Relaxed point defects in CsAlSi3As4 (P2)

Each is one defect in a periodic cell, named by the atoms that it adds and removes. Nearby atoms may have rearranged, and its site needn't be the most stable one. Unless it was free, the lattice is the bulk crystal's, which may come from another functional.

One As vacancy (Al6As23Cs6Si18, charge -2, atomic moments summing to 0.4 μB), loosely relaxed in r2SCAN:
53
Lattice="-7.5117 6.4887 0.0058 0.1004 0 -10.5755 -7.5117 -12.9775 0.0058" pbc="T T T"
Si -9.276 -9.788 -9.41
Si -14.924 -6.48 -9.417
Si -11.158 -6.444 -9.431
Si -7.401 -6.434 -9.415
Al -13.051 -3.288 -9.369
Si -11.12 -0.048 -9.372
Si -7.458 -0.034 -9.381
Si -3.655 0.004 -9.422
Si -9.313 3.105 -9.377
Al -5.54 3.176 -9.399
Al -5.477 -3.355 -9.341
As -10.929 -4.254 -8.674
As -7.643 -4.214 -8.659
Si -9.283 -1.387 -8.665
As -1.781 -1.155 -8.466
As -9.286 -7.595 -8.417
As -13.036 -7.523 -8.415
As -5.557 -7.508 -8.364
As -5.511 -1.042 -8.396
As -7.47 -10.865 -8.319
As -7.452 2.114 -8.307
As -3.589 2.102 -8.346
As -3.572 -4.45 -8.219
Cs -11.119 -8.844 -5.355
Cs -11.273 -2.615 -5.388
Cs -7.495 -12.944 -5.342
Cs -7.343 -5.913 -5.333
Cs -3.727 -2.239 -5.345
Cs -7.786 -0.027 -5.333
As -7.429 -10.871 -2.357
As -3.828 -4.45 -2.407
As -13.139 -7.624 -2.251
As -5.629 -7.622 -2.263
As -9.375 -7.514 -2.282
As -7.479 2.079 -2.343
As -3.802 2.08 -2.343
As -5.64 -1.17 -2.219
As -1.877 -1.071 -2.222
As -11.109 -4.262 -2.021
As -7.659 -4.247 -1.991
As -9.394 -1.303 -1.884
Al -9.368 -9.779 -1.288
Al -9.431 3.121 -1.263
Si -5.637 3.148 -1.273
Si -15.001 -6.478 -1.243
Si -11.261 -6.473 -1.238
Si -7.486 -6.475 -1.224
Si -3.77 -6.5 -1.197
Si -5.593 -3.366 -1.213
Si -13.136 -3.311 -1.226
Si -7.506 -0.01 -1.184
Si -3.774 -0.013 -1.245
Al -9.381 -3.419 -0.077

One interstitial Al atom (Al7As24Cs6Si18, charge +1), loosely relaxed in r2SCAN:
55
Lattice="-7.5117 6.4887 0.0058 0.1004 0 -10.5755 -7.5117 -12.9775 0.0058" pbc="T T T"
Al -7.425 4.221 -10.561
Si -7.41 -12.889 -9.364
Si -9.262 -9.788 -9.359
Si -3.655 -6.462 -9.379
Si -11.135 -6.423 -9.375
Si -7.415 -6.437 -9.376
Si -9.301 -3.298 -9.362
Si -7.431 0.03 -9.385
Si -3.666 0.048 -9.383
Al -13.015 -3.29 -9.338
Al -5.537 -3.284 -9.343
Si -1.883 -3.331 -9.347
Al -5.38 3.179 -9.281
As -9.287 -7.595 -8.391
As -13.014 -7.476 -8.357
As -5.537 -7.506 -8.38
As -9.299 -1.107 -8.385
As -1.814 -1.102 -8.392
As -5.539 -1.005 -8.374
As -7.472 -4.331 -8.282
As -7.461 2.163 -8.332
As -7.442 -10.792 -8.241
As -11.096 -4.367 -8.24
As -3.651 -4.414 -8.219
As -3.511 2.083 -8.201
Cs -7.462 -12.834 -5.285
Cs -11.163 -8.719 -5.282
Cs -7.446 -6.339 -5.283
Cs -11.235 -2.282 -5.282
Cs -3.745 -2.272 -5.293
Cs -7.494 0.196 -5.283
As -3.897 -4.421 -2.366
As -3.76 2.092 -2.352
As -7.447 -10.799 -2.32
As -11.325 -4.357 -2.323
As -7.475 -4.335 -2.278
As -13.102 -7.571 -2.179
As -5.632 -7.612 -2.176
As -9.38 -7.494 -2.184
As -5.64 -1.11 -2.188
As -9.397 -1.004 -2.204
As -1.9 -1.017 -2.204
As -7.449 2.16 -2.233
Al -2.022 -3.343 -1.291
Si -7.502 -12.894 -1.204
Al -9.378 -9.768 -1.223
Si -3.771 -6.469 -1.194
Si -11.243 -6.415 -1.187
Si -7.491 -6.439 -1.188
Si -13.127 -3.31 -1.199
Al -9.411 -3.276 -1.222
Si -5.643 -3.301 -1.206
Si -7.51 0.028 -1.185
Si -3.775 0.037 -1.199
Si -5.522 3.186 -1.22

One interstitial Al atom (Al7As24Cs6Si18, charge +3), relaxed in r2SCAN:
55
Lattice="-7.5117 6.4887 0.0058 0.1004 0 -10.5755 -7.5117 -12.9775 0.0058" pbc="T T T"
Si -3.655 0.038 -9.739
Si -7.395 -12.877 -9.393
Si -9.179 -9.725 -9.407
Si -11.158 -6.43 -9.361
Al -5.66 3.295 -9.41
Si -7.397 -6.444 -9.32
Al -5.531 -3.354 -9.276
Al -12.995 -3.283 -9.282
Si -9.3 -3.322 -9.311
Si -11.156 -0.028 -9.285
Si -7.462 0.073 -9.34
Si -9.34 3.146 -9.301
As -1.862 -1.046 -8.567
As -3.615 2.158 -8.639
As -5.441 -0.966 -8.516
As -9.299 -7.588 -8.369
As -13.064 -7.477 -8.358
As -7.465 -10.821 -8.26
As -5.542 -7.521 -8.279
As -9.266 -1.141 -8.311
As -11.095 -4.398 -8.182
As -3.608 -4.416 -8.226
As -7.478 -4.342 -8.215
As -7.47 2.173 -8.237
Al -3.615 0.254 -7.019
Cs -11.17 -8.721 -5.344
Cs -7.368 -12.813 -5.243
Cs -7.486 -6.359 -5.218
Cs -11.233 -2.318 -5.222
Cs -7.496 0.074 -5.24
Cs -3.768 -2.834 -5.084
As -3.81 2.187 -2.383
As -7.42 -10.807 -2.252
As -11.331 -4.37 -2.285
As -1.823 -1.05 -2.276
As -13.126 -7.573 -2.162
As -9.381 -7.461 -2.171
As -7.469 -4.358 -2.212
As -5.698 -1.155 -2.205
As -7.485 2.135 -2.241
As -5.632 -7.61 -2.128
As -3.824 -4.403 -2.094
As -9.411 -1.025 -2.129
Si -3.764 0.032 -1.515
Al -9.382 -9.74 -1.289
Si -5.629 3.196 -1.268
Si -7.502 -12.914 -1.222
Si -11.263 -6.431 -1.165
Al -9.413 -3.302 -1.173
Si -5.659 -3.293 -1.153
Al -1.881 -3.259 -1.191
Si -7.517 0.035 -1.171
Si -7.486 -6.455 -1.128
Si -3.777 -6.519 -1.092
Si -13.107 -3.302 -1.142

One interstitial Al atom (Al7As24Cs6Si18, charge -1), loosely relaxed in r2SCAN:
55
Lattice="-7.5117 6.4887 0.0058 0.1004 0 -10.5755 -7.5117 -12.9775 0.0058" pbc="T T T"
Al -5.126 -5.83 -9.986
Si -9.974 0.566 -9.943
Si -7.46 -12.897 -9.367
Si -11.254 -6.43 -9.374
Si -9.334 -3.289 -9.395
Al -5.566 -3.237 -9.364
Si -7.385 0.013 -9.361
Si -3.642 0.037 -9.376
Si -9.307 3.223 -9.39
Si -9.362 -9.771 -9.331
Al -5.574 -9.694 -9.331
Si -7.605 -6.521 -9.266
Al -5.547 3.233 -9.334
As -13.115 -7.469 -8.353
As -9.264 -1.123 -8.389
As -1.782 -1.076 -8.385
As -7.5 -10.795 -8.285
As -9.491 -7.613 -8.305
As -5.702 -7.494 -8.262
As -3.578 -4.457 -8.319
As -11.155 -4.345 -8.277
As -7.524 -4.332 -8.294
As -5.481 -1.007 -8.332
As -3.644 2.109 -8.25
As -7.48 2.161 -8.288
Cs -7.498 -12.772 -5.264
Cs -7.606 -6.327 -5.263
Cs -11.288 -2.282 -5.342
Cs -3.68 -2.284 -5.346
Cs -7.447 0.146 -5.301
Cs -11.312 -8.8 -5.222
As -3.839 -4.319 -2.452
As -11.369 -4.396 -2.312
As -7.484 -4.36 -2.26
As -9.352 -1.062 -2.288
As -7.469 2.133 -2.274
As -3.829 2.112 -2.28
As -7.5 -10.829 -2.243
As -5.686 -7.66 -2.25
As -13.182 -7.604 -2.157
As -5.635 -1.115 -2.208
As -1.9 -1.03 -2.205
As -9.376 -7.48 -2.15
Si -3.762 -6.424 -1.399
Al -9.438 -3.301 -1.252
Al -9.436 -9.74 -1.196
Si -11.29 -6.473 -1.193
Si -5.626 -3.351 -1.213
Si -13.153 -3.309 -1.193
Al -1.92 -3.338 -1.244
Si -7.521 0.027 -1.183
Si -3.78 0.013 -1.2
Si -0.035 0.039 -1.185
Si -5.644 3.18 -1.192
Si -7.4 -6.401 -1.069

One interstitial Al atom (Al7As24Cs6Si18, charge -3), loosely relaxed in r2SCAN:
55
Lattice="-7.5117 6.4887 0.0058 0.1004 0 -10.5755 -7.5117 -12.9775 0.0058" pbc="T T T"
Al -5.082 -5.949 -10.02
Si -9.804 0.624 -9.944
Al -5.563 -9.657 -9.413
Si -11.26 -6.414 -9.388
Si -9.316 -3.265 -9.43
Al -5.542 -3.261 -9.403
Si -7.46 -12.913 -9.329
Si -9.351 -9.766 -9.321
Si -7.666 -6.5 -9.332
Si -3.651 0.018 -9.344
Si -7.483 0.187 -9.315
Si -9.23 3.211 -9.289
Al -5.527 3.266 -9.255
As -9.263 -1.136 -8.393
As -5.535 -0.995 -8.38
As -7.456 -10.779 -8.314
As -9.539 -7.625 -8.278
As -5.775 -7.498 -8.274
As -13.097 -7.445 -8.307
As -3.563 -4.457 -8.331
As -11.146 -4.319 -8.349
As -7.507 -4.328 -8.347
As -1.784 -1.059 -8.327
As -3.612 2.101 -8.239
As -7.395 2.314 -8.059
Cs -3.678 -2.382 -5.363
Cs -11.375 -2.272 -5.419
Cs -7.505 -12.778 -5.263
Cs -7.75 -6.262 -5.298
Cs -7.484 0.053 -5.287
Cs -11.433 -8.897 -5.202
As -5.78 -7.701 -2.491
As -3.798 -4.364 -2.386
As -11.361 -4.401 -2.334
As -7.472 -4.323 -2.313
As -9.382 -1.052 -2.335
As -7.455 2.123 -2.253
As -7.51 -10.872 -2.239
As -9.349 -7.486 -2.198
As -5.621 -1.103 -2.223
As -1.897 -1.064 -2.155
As -3.812 2.111 -2.216
As -13.172 -7.614 -2.095
Si -5.654 -9.744 -1.303
Si -3.773 -6.492 -1.309
Al -9.427 -3.276 -1.295
Si -5.61 -3.325 -1.256
Al -9.404 -9.719 -1.19
Si -11.25 -6.472 -1.194
Si -7.539 -0.001 -1.166
Si -3.774 -0.004 -1.167
Al -9.408 3.115 -1.162
Si -7.343 -6.382 -1.128
Si -0.038 0.021 -1.142
Si -5.645 3.165 -1.133

One interstitial Al atom (Al7As24Cs6Si18, charge +2, atomic moments summing to 0.4 μB), loosely relaxed in r2SCAN:
55
Lattice="-7.5117 6.4887 0.0058 0.1004 0 -10.5755 -7.5117 -12.9775 0.0058" pbc="T T T"
Si -9.257 -9.789 -9.355
Si -14.918 -6.474 -9.369
Si -3.67 -6.483 -9.386
Si -11.108 -6.415 -9.375
Si -7.405 -6.44 -9.378
Si -9.293 -3.282 -9.366
Si -7.433 0.025 -9.391
Si -3.672 0.039 -9.375
Al -13.01 -3.298 -9.338
Al -5.562 -3.267 -9.345
Si -1.969 -3.307 -9.338
Al -5.283 3.225 -9.276
As -9.268 -7.596 -8.379
As -12.992 -7.469 -8.351
As -5.541 -7.518 -8.364
As -9.301 -1.088 -8.369
As -1.818 -1.11 -8.379
As -5.552 -0.991 -8.353
As -7.454 2.22 -8.439
As -7.438 -10.844 -8.288
As -7.479 -4.333 -8.284
As -11.083 -4.359 -8.24
As -3.686 -4.43 -8.222
As -3.489 2.063 -8.182
Cs -7.448 -12.806 -5.281
Cs -11.121 -8.677 -5.279
Cs -7.426 -6.319 -5.283
Cs -11.202 -2.296 -5.292
Cs -3.811 -2.252 -5.297
Cs -7.519 0.359 -5.287
As -3.941 -4.44 -2.382
As -3.739 2.079 -2.359
As -7.445 -10.85 -2.274
As -11.319 -4.36 -2.324
As -7.486 -4.335 -2.286
As -13.086 -7.57 -2.198
As -5.647 -7.625 -2.185
As -9.373 -7.497 -2.19
As -5.646 -1.091 -2.189
As -9.394 -0.984 -2.217
As -1.899 -1.018 -2.205
As -7.461 2.226 -2.132
Al -2.13 -3.311 -1.298
Al -9.366 -9.765 -1.218
Si -14.997 -6.474 -1.182
Si -3.787 -6.487 -1.2
Si -11.23 -6.414 -1.185
Si -7.491 -6.437 -1.187
Si -13.123 -3.321 -1.198
Al -9.41 -3.264 -1.228
Si -5.669 -3.292 -1.209
Si -7.515 0.034 -1.177
Si -3.775 0.034 -1.188
Si -5.44 3.219 -1.229
Al -7.531 3.973 0.005

One interstitial Al atom (Al7As24Cs6Si18, charge -2, atomic moments summing to 0.4 μB), loosely relaxed in r2SCAN:
55
Lattice="-7.5117 6.4887 0.0058 0.1004 0 -10.5755 -7.5117 -12.9775 0.0058" pbc="T T T"
Al -5.112 -5.892 -9.998
Si -9.903 0.583 -9.947
Al -5.567 -9.679 -9.366
Si -11.253 -6.421 -9.375
Si -9.322 -3.283 -9.407
Al -5.556 -3.253 -9.39
Si -3.649 0.021 -9.359
Si -9.28 3.214 -9.351
Si -7.459 -12.91 -9.347
Si -9.352 -9.766 -9.321
Si -7.661 -6.506 -9.297
Si -7.42 0.073 -9.349
Al -5.527 3.244 -9.304
As -9.258 -1.127 -8.39
As -1.784 -1.076 -8.36
As -5.505 -1.015 -8.351
As -7.476 -10.792 -8.293
As -9.523 -7.624 -8.273
As -13.106 -7.466 -8.333
As -5.756 -7.497 -8.268
As -3.577 -4.467 -8.329
As -11.147 -4.331 -8.303
As -7.51 -4.33 -8.316
As -3.622 2.099 -8.246
As -7.441 2.208 -8.22
Cs -11.343 -2.263 -5.372
Cs -3.682 -2.333 -5.361
Cs -7.502 -12.773 -5.26
Cs -7.689 -6.296 -5.287
Cs -7.473 0.104 -5.296
Cs -11.361 -8.845 -5.202
As -5.74 -7.68 -2.377
As -3.819 -4.338 -2.425
As -11.358 -4.391 -2.318
As -7.478 -4.339 -2.292
As -9.373 -1.046 -2.287
As -7.454 2.14 -2.265
As -3.81 2.114 -2.251
As -7.497 -10.85 -2.236
As -9.354 -7.478 -2.164
As -5.631 -1.097 -2.209
As -1.891 -1.046 -2.182
As -13.167 -7.605 -2.142
Si -3.804 -6.452 -1.359
Al -9.426 -3.286 -1.266
Si -5.642 -9.768 -1.244
Al -9.412 -9.726 -1.188
Si -11.267 -6.465 -1.188
Si -5.62 -3.327 -1.244
Si -7.532 0.03 -1.174
Si -3.767 0.009 -1.184
Si -0.023 0.026 -1.164
Al -9.421 3.134 -1.207
Si -5.631 3.183 -1.169
Si -7.371 -6.384 -1.089

One interstitial Si atom (Al6As24Cs6Si19, charge +2), loosely relaxed in r2SCAN:
55
Lattice="-7.5117 6.4887 0.0058 0.1004 0 -10.5755 -7.5117 -12.9775 0.0058" pbc="T T T"
Si -9.25 -9.785 -9.358
Si -14.923 -6.471 -9.37
Si -11.116 -6.411 -9.368
Si -7.403 -6.435 -9.377
Si -9.288 -3.288 -9.362
Al -5.561 -3.267 -9.352
Si -11.173 -0.002 -9.386
Si -7.442 -0.027 -9.398
Si -3.674 0.052 -9.376
Al -13.014 -3.299 -9.331
Si -1.969 -3.243 -9.331
Al -5.269 3.31 -9.269
As -7.446 2.193 -8.503
As -9.27 -7.592 -8.385
As -5.535 -7.511 -8.366
As -9.307 -1.103 -8.355
As -1.823 -1.076 -8.352
As -5.547 -0.992 -8.353
As -7.442 -10.848 -8.282
As -12.998 -7.431 -8.311
As -3.672 -4.427 -8.251
As -7.47 -4.33 -8.279
As -11.078 -4.354 -8.24
As -3.506 2.084 -8.2
Cs -7.445 -12.794 -5.281
Cs -11.092 -8.678 -5.277
Cs -7.433 -6.329 -5.28
Cs -11.244 -2.329 -5.283
Cs -3.838 -2.282 -5.304
Cs -7.534 0.389 -5.287
As -3.915 -4.436 -2.356
As -7.442 -10.855 -2.27
As -11.315 -4.356 -2.314
As -7.483 -4.338 -2.292
As -3.746 2.093 -2.341
As -5.644 -7.627 -2.183
As -13.09 -7.539 -2.211
As -9.37 -7.49 -2.189
As -5.646 -1.098 -2.206
As -9.4 -1 -2.238
As -1.913 -0.971 -2.25
As -7.466 2.2 -2.07
Al -2.133 -3.219 -1.31
Si -7.498 -12.968 -1.18
Al -9.352 -9.758 -1.215
Si -3.779 -6.497 -1.201
Si -11.227 -6.411 -1.182
Si -7.486 -6.436 -1.186
Si -13.124 -3.323 -1.188
Al -9.405 -3.27 -1.225
Si -5.667 -3.294 -1.215
Si -7.522 -0.021 -1.178
Si -3.785 0.039 -1.193
Si -5.429 3.277 -1.242
Si -7.515 3.697 0.005

One interstitial Si atom (Al6As24Cs6Si19, charge +4), loosely relaxed in r2SCAN:
55
Lattice="-7.5117 6.4887 0.0058 0.1004 0 -10.5755 -7.5117 -12.9775 0.0058" pbc="T T T"
Si -3.762 -6.537 -9.607
Si -1.8 -3.187 -9.617
Si -7.386 -0.034 -9.608
Si -3.672 0.053 -9.382
Si -7.432 -12.936 -9.321
Si -9.329 -9.805 -9.275
Si -11.175 -6.496 -9.264
Si -7.444 -6.486 -9.295
Al -13.073 -3.308 -9.251
Al -5.694 -3.239 -9.338
Si -9.35 -3.419 -9.226
Al -5.426 3.247 -9.249
As -9.324 -1.045 -8.651
As -3.567 -4.39 -8.609
As -7.59 2.085 -8.55
As -1.822 -1.143 -8.425
As -5.59 -0.988 -8.403
As -9.298 -7.627 -8.284
As -5.503 -7.493 -8.341
As -7.507 -10.848 -8.207
As -13.088 -7.512 -8.249
As -7.484 -4.378 -8.175
As -11.174 -4.418 -8.149
As -3.603 2.063 -8.143
Si -9.381 1.026 -7.166
Cs -3.754 -2.504 -5.368
Cs -6.021 1.014 -5.272
Cs -7.462 -12.794 -5.201
Cs -11.061 -8.508 -5.18
Cs -7.405 -6.374 -5.161
Cs -11.016 -2.347 -5.24
As -3.907 -4.396 -2.37
As -9.404 -1.09 -2.255
As -3.855 2.144 -2.253
As -7.455 2.164 -2.282
As -7.513 -10.851 -2.198
As -11.37 -4.403 -2.16
As -5.595 -1.16 -2.212
As -1.905 -0.94 -2.224
As -5.725 -7.68 -2.142
As -13.17 -7.615 -2.07
As -9.423 -7.51 -2.076
As -7.526 -4.368 -2.147
Al -1.953 -3.261 -1.485
Si -3.803 -6.511 -1.396
Si -7.511 0.006 -1.396
Si -5.649 -3.328 -1.209
Si -3.789 0.049 -1.197
Si -7.527 -12.944 -1.131
Al -9.434 -9.784 -1.133
Si -5.679 -9.832 -1.132
Si -11.305 -6.487 -1.069
Si -7.532 -6.479 -1.101
Al -9.457 -3.283 -1.138
Si -5.665 3.172 -1.136

One interstitial Si atom (Al6As24Cs6Si19, charge -2), relaxed in r2SCAN:
55
Lattice="-7.5117 6.4887 0.0058 0.1004 0 -10.5755 -7.5117 -12.9775 0.0058" pbc="T T T"
Si -9.324 -9.806 -9.461
Si -7.411 -12.939 -9.442
Si -3.659 -6.452 -9.385
Si -11.152 -6.44 -9.414
Si -7.437 -6.433 -9.399
Al -5.528 -3.293 -9.386
Si -7.44 0.045 -9.413
Si -3.65 0.049 -9.439
Si -9.307 3.19 -9.413
Al -5.537 3.194 -9.441
Al -13.016 -3.306 -9.264
Si -9.342 -3.338 -9.308
As -9.291 -7.644 -8.458
As -13.057 -7.542 -8.465
As -1.778 -1.101 -8.456
As -7.53 -10.838 -8.363
As -5.562 -7.479 -8.392
As -9.294 -1.108 -8.412
As -5.535 -1.008 -8.434
As -3.594 -4.361 -8.296
As -7.44 -4.328 -8.309
As -3.621 2.123 -8.335
As -7.468 2.157 -8.347
Si -11.119 -4.425 -8.22
As -10.983 -5.031 -6.033
Cs -11.159 -8.628 -5.391
Cs -7.671 -6.253 -5.35
Cs -14.411 -6.025 -5.345
Cs -3.57 -2.186 -5.341
Cs -7.475 0.076 -5.339
Cs -11.34 -1.764 -5.247
As -3.832 -4.38 -2.363
As -3.829 2.103 -2.418
As -7.443 -10.816 -2.286
As -9.393 -7.499 -2.251
As -11.356 -4.361 -2.307
As -7.484 -4.335 -2.285
As -1.873 -1.006 -2.271
As -7.49 2.128 -2.342
As -13.149 -7.619 -2.247
As -5.655 -7.609 -2.151
As -5.639 -1.123 -2.225
As -9.404 -1.038 -2.177
Si -7.494 -12.938 -1.251
Al -9.422 -9.777 -1.303
Al -1.908 -3.278 -1.284
Si -3.76 0.041 -1.266
Si -5.633 3.164 -1.296
Si -11.284 -6.473 -1.215
Si -7.53 -6.442 -1.202
Si -3.776 -6.448 -1.206
Al -9.434 -3.315 -1.169
Si -5.629 -3.312 -1.24
Si -7.511 0.037 -1.225
Si -13.133 -3.307 -1.132

One interstitial Si atom (Al6As24Cs6Si19, charge -4), relaxed in r2SCAN:
55
Lattice="-7.5117 6.4887 0.0058 0.1004 0 -10.5755 -7.5117 -12.9775 0.0058" pbc="T T T"
Si -4.94 -6.223 -10.356
Al -5.61 -9.493 -9.666
Si -10.306 0.798 -9.618
Si -7.481 -12.813 -9.384
Si -9.377 -9.696 -9.366
Si -11.25 -6.402 -9.418
Si -9.318 -3.188 -9.367
Si -7.609 -6.326 -9.258
Si -7.447 0.092 -9.276
Si -3.688 0.059 -9.296
Al -5.549 3.299 -9.295
Al -5.479 -3.427 -9.223
Si -1.846 -3.19 -9.157
As -11.279 -4.235 -8.49
As -7.42 -10.655 -8.447
As -13.13 -7.39 -8.358
As -5.659 -7.422 -8.397
As -9.486 -7.539 -8.303
As -9.307 -1.017 -8.321
As -5.544 -1.016 -8.318
As -1.759 -0.926 -8.289
As -7.44 2.242 -8.204
As -3.633 2.176 -8.235
As -7.578 -4.203 -8.105
As -3.518 -4.193 -7.859
Cs -10.348 -2.841 -5.37
Cs -7.387 -12.589 -5.338
Cs -7.56 -6.378 -5.289
Cs -11.34 -8.76 -5.198
Cs -7.538 0.247 -5.227
Cs -3.815 -2 -5.149
As -5.393 -8.012 -3.216
As -3.864 -4.389 -2.424
As -7.57 -10.873 -2.293
As -11.325 -4.507 -2.332
As -9.335 -1.091 -2.256
As -3.888 2.069 -2.26
As -9.408 -7.525 -2.217
As -7.455 -4.465 -2.181
As -13.245 -7.624 -2.132
As -5.692 -1.155 -2.054
As -1.965 -1.139 -2.091
As -7.555 2.128 -2.134
Si -4.019 -6.741 -1.82
Si -5.622 -9.677 -1.563
Al -9.477 -9.735 -1.243
Si -11.278 -6.561 -1.22
Al -9.397 -3.356 -1.241
Si -0.1 0.024 -1.189
Si -5.682 3.171 -1.154
Si -5.623 -3.441 -1.101
Si -7.58 0.008 -1.078
Si -3.813 -0.012 -1.127
Si -7.308 -6.594 -1.015
Al -2.045 -3.52 -0.99

One interstitial Si atom (Al6As24Cs6Si19, charge +1, atomic moments summing to 0.4 μB), loosely relaxed in r2SCAN:
55
Lattice="-7.5117 6.4887 0.0058 0.1004 0 -10.5755 -7.5117 -12.9775 0.0058" pbc="T T T"
Si -9.291 -9.805 -9.359
Si -3.669 -6.468 -9.369
Si -11.119 -6.412 -9.368
Si -7.412 -6.441 -9.375
Si -9.294 -3.284 -9.36
Si -2.001 -3.275 -9.383
Si -7.435 -0.006 -9.398
Si -3.676 0.068 -9.379
Si -7.422 6.485 -9.383
Al -13.014 -3.312 -9.335
Al -5.523 -3.292 -9.335
Al -5.239 3.306 -9.296
As -7.453 2.205 -8.52
As -9.277 -7.604 -8.388
As -5.546 -7.527 -8.371
As -9.303 -1.098 -8.364
As -1.841 -1.104 -8.385
As -5.545 -1.001 -8.369
As -7.454 -10.855 -8.305
As -12.996 -7.434 -8.317
As -7.47 -4.331 -8.288
As -11.077 -4.356 -8.232
As -3.665 -4.438 -8.166
As -3.514 2.071 -8.141
Cs -7.506 -12.781 -5.285
Cs -11.114 -8.642 -5.278
Cs -7.403 -6.303 -5.281
Cs -11.231 -2.294 -5.285
Cs -3.832 -2.218 -5.293
Cs -7.528 0.435 -5.281
As -3.908 -4.442 -2.418
As -3.76 2.075 -2.432
As -7.449 -10.859 -2.264
As -11.314 -4.349 -2.318
As -7.476 -4.338 -2.261
As -13.081 -7.551 -2.202
As -5.635 -7.626 -2.171
As -9.375 -7.506 -2.18
As -5.64 -1.108 -2.192
As -9.398 -0.997 -2.223
As -1.923 -0.999 -2.239
As -7.438 2.2 -2.052
Al -2.129 -3.257 -1.281
Al -9.398 -9.792 -1.231
Si -3.775 -6.467 -1.197
Si -11.233 -6.408 -1.187
Si -7.49 -6.449 -1.182
Si -13.126 -3.326 -1.188
Al -9.409 -3.263 -1.22
Si -5.626 -3.311 -1.211
Si -7.514 -0.007 -1.173
Si 0.009 -0.006 -1.193
Si -3.78 0.06 -1.211
Si -5.363 3.282 -1.188
Si -7.492 3.74 -0.001

One interstitial Si atom (Al6As24Cs6Si19, charge +3, atomic moments summing to 0.5 μB), relaxed in r2SCAN:
55
Lattice="-7.5117 6.4887 0.0058 0.1004 0 -10.5755 -7.5117 -12.9775 0.0058" pbc="T T T"
Si -3.76 -6.535 -9.607
Si -1.81 -3.195 -9.61
Si -7.389 -0.028 -9.601
Si -3.676 0.047 -9.385
Si -7.438 -12.935 -9.33
Si -9.321 -9.805 -9.287
Si -11.177 -6.488 -9.272
Si -7.441 -6.488 -9.305
Al -13.07 -3.304 -9.262
Al -5.676 -3.254 -9.33
Al -5.458 3.237 -9.251
Si -9.355 -3.405 -9.223
As -3.558 -4.41 -8.574
As -9.327 -1.028 -8.627
As -7.609 2.075 -8.519
As -1.824 -1.142 -8.415
As -5.59 -0.996 -8.397
As -9.3 -7.626 -8.293
As -13.09 -7.511 -8.261
As -5.504 -7.491 -8.331
As -7.501 -10.847 -8.211
As -7.487 -4.381 -8.179
As -3.606 2.072 -8.165
As -11.177 -4.418 -8.136
Si -9.384 1.016 -7.061
Cs -3.729 -2.527 -5.357
Cs -5.996 1.004 -5.279
Cs -7.462 -12.785 -5.213
Cs -11.069 -8.496 -5.19
Cs -7.415 -6.368 -5.18
Cs -10.995 -2.316 -5.245
As -3.902 -4.4 -2.369
As -9.403 -1.093 -2.25
As -7.468 2.158 -2.302
As -7.499 -10.845 -2.207
As -5.721 -7.679 -2.177
As -11.365 -4.399 -2.187
As -7.525 -4.362 -2.158
As -5.602 -1.167 -2.222
As -1.91 -0.942 -2.246
As -3.86 2.146 -2.248
As -13.171 -7.618 -2.073
As -9.421 -7.505 -2.081
Al -1.952 -3.255 -1.46
Si -3.808 -6.516 -1.381
Si -7.508 0.005 -1.38
Si -5.645 -3.333 -1.2
Si -3.793 0.041 -1.204
Si -7.534 -12.943 -1.143
Al -9.429 -9.784 -1.145
Si -11.306 -6.476 -1.08
Si -7.521 -6.476 -1.112
Si -13.179 -3.334 -1.125
Al -9.458 -3.287 -1.128
Si -5.681 3.166 -1.136

One interstitial Si atom (Al6As24Cs6Si19, charge -1, atomic moments summing to 0.4 μB), relaxed in r2SCAN:
55
Lattice="-7.5117 6.4887 0.0058 0.1004 0 -10.5755 -7.5117 -12.9775 0.0058" pbc="T T T"
Si -7.433 -12.938 -9.432
Si -9.341 -9.803 -9.429
Si -11.188 -6.462 -9.434
Si -7.449 -6.416 -9.395
Si -3.663 -6.439 -9.387
Al -5.526 -3.284 -9.379
Si -3.655 0.048 -9.43
Si -7.436 0.057 -9.409
Si -9.316 3.194 -9.407
Al -5.552 3.191 -9.428
Al -5.568 -9.764 -9.284
Si -9.308 -3.299 -9.344
As -9.316 -7.621 -8.453
As -13.075 -7.537 -8.458
As -5.57 -7.464 -8.386
As -9.297 -1.093 -8.414
As -1.788 -1.1 -8.44
As -5.538 -1.003 -8.425
As -7.539 -10.839 -8.333
Si -11.119 -4.395 -8.345
As -3.6 -4.358 -8.285
As -7.45 -4.317 -8.301
As -3.638 2.121 -8.319
As -7.481 2.163 -8.333
As -10.868 -5.132 -6.174
Cs -11.182 -8.748 -5.361
Cs -7.536 -6.276 -5.314
Cs -14.463 -6.104 -5.335
Cs -3.576 -2.203 -5.336
Cs -7.422 0.1 -5.33
Cs -11.276 -1.897 -5.245
As -3.832 -4.375 -2.354
As -3.827 2.109 -2.391
As -7.456 -10.806 -2.282
As -11.359 -4.338 -2.316
As -7.479 -4.33 -2.295
As -1.873 -1.002 -2.263
As -7.486 2.135 -2.336
As -13.152 -7.608 -2.225
As -5.657 -7.604 -2.161
As -9.392 -7.491 -2.246
As -5.639 -1.117 -2.214
As -9.407 -1.014 -2.193
Al -9.428 -9.765 -1.28
Al -1.905 -3.276 -1.278
Si -3.76 0.04 -1.253
Si -5.636 3.169 -1.281
Si -7.505 -12.928 -1.241
Si -11.285 -6.452 -1.241
Si -7.525 -6.43 -1.203
Si -3.781 -6.441 -1.207
Al -9.42 -3.287 -1.207
Si -5.63 -3.307 -1.234
Si -7.511 0.045 -1.223
Si -13.142 -3.298 -1.148
